Relaxed structures from a DFT study of interstitial C at the asymmetric 70° grain boundary (10 -6 -4 1)/(8 -6 -2 -9) in hcp Ru

They can include metastable forms and reference structures, such as a clean host or a free molecule. Learned potentials proposed many of the starting structures, and made any amorphous part.

The boundary with its guests taken out again (Ru236), relaxed in r2SCAN:
236
Lattice="9.7382 0 0.0084 4.1066 10.3436 0.0025 1.8552 -5.0386 32.1964" pbc="T T T"
Ru 10.279 10.177 0.026
Ru 6.544 8.134 0.321
Ru 3.91 8.487 0.29
Ru 9.913 6.444 0.542
Ru 2.798 6.115 0.57
Ru 8.797 4.07 0.798
Ru 6.177 4.414 0.778
Ru 2.449 2.377 1.019
Ru 5.062 2.043 1.08
Ru 1.319 0.011 1.343
Ru 8.415 0.346 1.312
Ru 8.787 8.667 1.613
Ru 11.403 8.319 1.674
Ru 7.656 6.282 1.924
Ru 5.03 6.625 1.887
Ru 3.935 4.251 2.136
Ru 11.055 4.584 2.091
Ru 9.94 2.193 2.389
Ru 7.308 2.55 2.405
Ru 6.167 0.195 2.701
Ru 3.552 0.506 2.662
Ru 3.912 8.855 2.924
Ru 6.504 8.492 2.984
Ru 9.933 6.8 3.243
Ru 12.533 6.492 3.276
Ru 8.821 4.405 3.435
Ru 6.181 4.758 3.483
Ru 5.057 2.386 3.74
Ru 2.45 2.702 3.715
Ru 8.393 0.7 3.943
Ru 1.336 0.348 4.004
Ru 8.848 9.001 4.227
Ru 11.423 8.71 4.416
Ru 7.616 6.652 4.537
Ru 5.02 7.045 4.639
Ru 3.937 4.627 4.747
Ru 11.018 4.889 4.749
Ru 9.966 2.52 4.976
Ru 7.296 2.913 5.074
Ru 3.575 0.811 5.367
Ru 6.171 0.505 5.486
Ru 8.77 4.881 5.961
Ru 12.248 6.791 5.997
Ru 9.725 7.29 5.997
Ru 6.959 8.705 5.989
Ru 6.142 5.235 6.224
Ru 5.002 2.847 6.252
Ru 8.631 0.197 6.424
Ru 2.348 2.88 6.495
Ru 1.363 0.331 6.588
Ru 4.391 8.414 6.679
Ru 3.668 4.98 7.167
Ru 9.488 2.483 7.34
Ru 10.786 4.95 7.438
Ru 11.33 8.771 7.378
Ru 6.967 1.915 7.661
Ru 7.719 6.886 7.8
Ru 4.754 -1.061 7.998
Ru 4.211 1.541 8.149
Ru 7.947 4.325 8.139
Ru 5.141 6.584 8.465
Ru 6.205 8.96 8.531
Ru 5.485 3.932 8.579
Ru 1.651 1.342 8.783
Ru 12.167 6.316 9
Ru 2.759 3.617 9.064
Ru 8.8 0.894 9.228
Ru 13.316 8.62 9.245
Ru 9.536 5.89 9.521
Ru 6.156 0.497 9.701
Ru 9.947 3.281 9.668
Ru 10.673 8.296 9.795
Ru 6.908 5.532 10.094
Ru 7.297 2.826 10.155
Ru 3.552 0.112 10.271
Ru 8.044 7.898 10.268
Ru 4.672 2.486 10.643
Ru 4.302 5.162 10.573
Ru 10.681 -0.211 10.81
Ru 5.429 7.545 10.879
Ru 11.442 4.809 11.145
Ru 11.815 2.148 11.23
Ru 8.047 -0.587 11.372
Ru 12.549 7.174 11.43
Ru 9.181 1.773 11.717
Ru 8.802 4.423 11.673
Ru 5.416 -0.951 11.903
Ru 9.92 6.798 11.956
Ru 6.542 1.403 12.234
Ru 6.177 4.039 12.206
Ru 2.817 -1.312 12.434
Ru 7.304 6.431 12.5
Ru 3.566 3.675 12.734
Ru 3.936 1.05 12.777
Ru 9.93 -1.673 12.993
Ru 4.681 6.06 13.026
Ru 11.049 0.684 13.311
Ru 10.669 3.308 13.271
Ru 7.309 -2.042 13.528
Ru 11.795 5.685 13.576
Ru 8.428 0.31 13.846
Ru 8.046 2.929 13.796
Ru 9.174 5.319 14.111
Ru 8.797 7.93 14.063
Ru 5.431 2.566 14.338
Ru 5.807 -0.053 14.379
Ru 6.551 4.949 14.645
Ru 6.172 7.564 14.599
Ru 3.185 -0.423 14.912
Ru 2.811 2.2 14.872
Ru 13.292 7.189 15.134
Ru 3.931 4.576 15.182
Ru 9.923 1.83 15.409
Ru 10.301 -0.781 15.455
Ru 11.046 4.208 15.716
Ru 10.668 6.824 15.672
Ru 7.304 1.465 15.949
Ru 7.681 -1.154 15.991
Ru 8.424 3.837 16.246
Ru 8.047 6.456 16.204
Ru 5.06 -1.522 16.522
Ru 4.682 1.093 16.478
Ru 5.427 6.083 16.739
Ru 5.805 3.471 16.785
Ru 11.797 0.726 17.013
Ru 2.435 -1.887 17.061
Ru 12.917 3.102 17.322
Ru 12.543 5.725 17.282
Ru 9.177 0.353 17.55
Ru 9.556 -2.262 17.595
Ru 9.921 5.354 17.815
Ru 10.297 2.735 17.856
Ru 6.931 -2.628 18.131
Ru 6.554 -0.017 18.083
Ru 7.3 4.991 18.349
Ru 7.682 2.372 18.398
Ru 3.932 -0.383 18.618
Ru 8.419 7.344 18.667
Ru 5.059 1.994 18.923
Ru 4.679 4.617 18.883
Ru 11.047 -0.758 19.168
Ru 5.798 6.974 19.201
Ru 11.791 4.252 19.417
Ru 12.162 1.626 19.46
Ru 8.424 -1.129 19.695
Ru 12.911 6.614 19.76
Ru 9.551 1.263 19.988
Ru 9.186 3.898 19.961
Ru 5.808 -1.497 20.238
Ru 10.312 6.252 20.291
Ru 6.926 0.879 20.522
Ru 6.547 3.529 20.477
Ru 3.179 -1.873 20.765
Ru 7.681 5.889 20.823
Ru 4.286 0.493 21.05
Ru 3.913 3.154 20.965
Ru 10.299 -2.244 21.316
Ru 5.046 5.513 21.384
Ru 11.426 0.14 21.622
Ru 11.056 2.816 21.552
Ru 7.684 -2.597 21.926
Ru 12.176 5.19 21.923
Ru 8.431 2.476 22.04
Ru 8.82 -0.23 22.1
Ru 5.055 -2.994 22.399
Ru 5.781 2.02 22.526
Ru 9.572 4.805 22.493
Ru 6.191 -0.589 22.674
Ru 2.412 -3.318 22.949
Ru 6.928 4.408 22.966
Ru 12.969 1.685 23.13
Ru 3.56 -1.014 23.195
Ru 14.077 3.96 23.412
Ru 10.243 1.37 23.616
Ru 9.523 -3.658 23.664
Ru 10.587 -1.282 23.729
Ru 11.516 3.761 24.046
Ru 7.781 0.977 24.055
Ru 10.974 6.363 24.196
Ru 8.009 -1.585 24.395
Ru 8.761 3.387 24.533
Ru 4.398 -3.469 24.817
Ru 4.941 0.351 24.756
Ru 6.24 2.819 24.855
Ru 12.059 0.322 25.027
Ru 11.337 -3.113 25.516
Ru 14.364 4.97 25.606
Ru 13.38 2.421 25.699
Ru 7.097 5.104 25.77
Ru 10.726 2.455 25.942
Ru 9.585 0.067 25.971
Ru 8.769 -3.403 26.205
Ru 6.003 -1.988 26.197
Ru 3.48 -1.49 26.197
Ru 6.958 0.421 26.233
Ru 9.557 4.797 26.708
Ru 12.153 4.49 26.827
Ru 8.432 2.389 27.121
Ru 5.761 2.782 27.218
Ru 4.71 0.413 27.446
Ru 11.791 0.675 27.447
Ru 10.708 -1.743 27.556
Ru 8.112 -1.35 27.658
Ru 4.305 -3.408 27.778
Ru 6.88 -3.699 27.968
Ru 14.392 4.954 28.191
Ru 7.335 4.602 28.251
Ru 13.278 2.6 28.479
Ru 10.671 2.916 28.454
Ru 9.547 0.544 28.711
Ru 6.907 0.897 28.759
Ru 3.195 -1.19 28.918
Ru 5.795 -1.498 28.951
Ru 9.224 -3.191 29.21
Ru 11.815 -3.553 29.271
Ru 12.176 4.796 29.532
Ru 9.561 5.107 29.493
Ru 8.42 2.752 29.79
Ru 5.788 3.109 29.806
Ru 4.673 0.717 30.104
Ru 11.793 1.051 30.058
Ru 10.698 -1.323 30.307
Ru 8.072 -0.981 30.27
Ru 4.325 -3.017 30.52
Ru 6.941 -3.365 30.582
Ru 7.312 4.956 30.882
Ru 14.409 5.291 30.851
Ru 10.666 3.259 31.114
Ru 13.279 2.925 31.175
Ru 9.551 0.887 31.416
Ru 6.931 1.232 31.396
Ru 12.929 -0.813 31.625
Ru 5.814 -1.142 31.653
Ru 11.818 -3.185 31.904
Ru 9.183 -2.832 31.873
Ru 5.449 -4.876 32.168
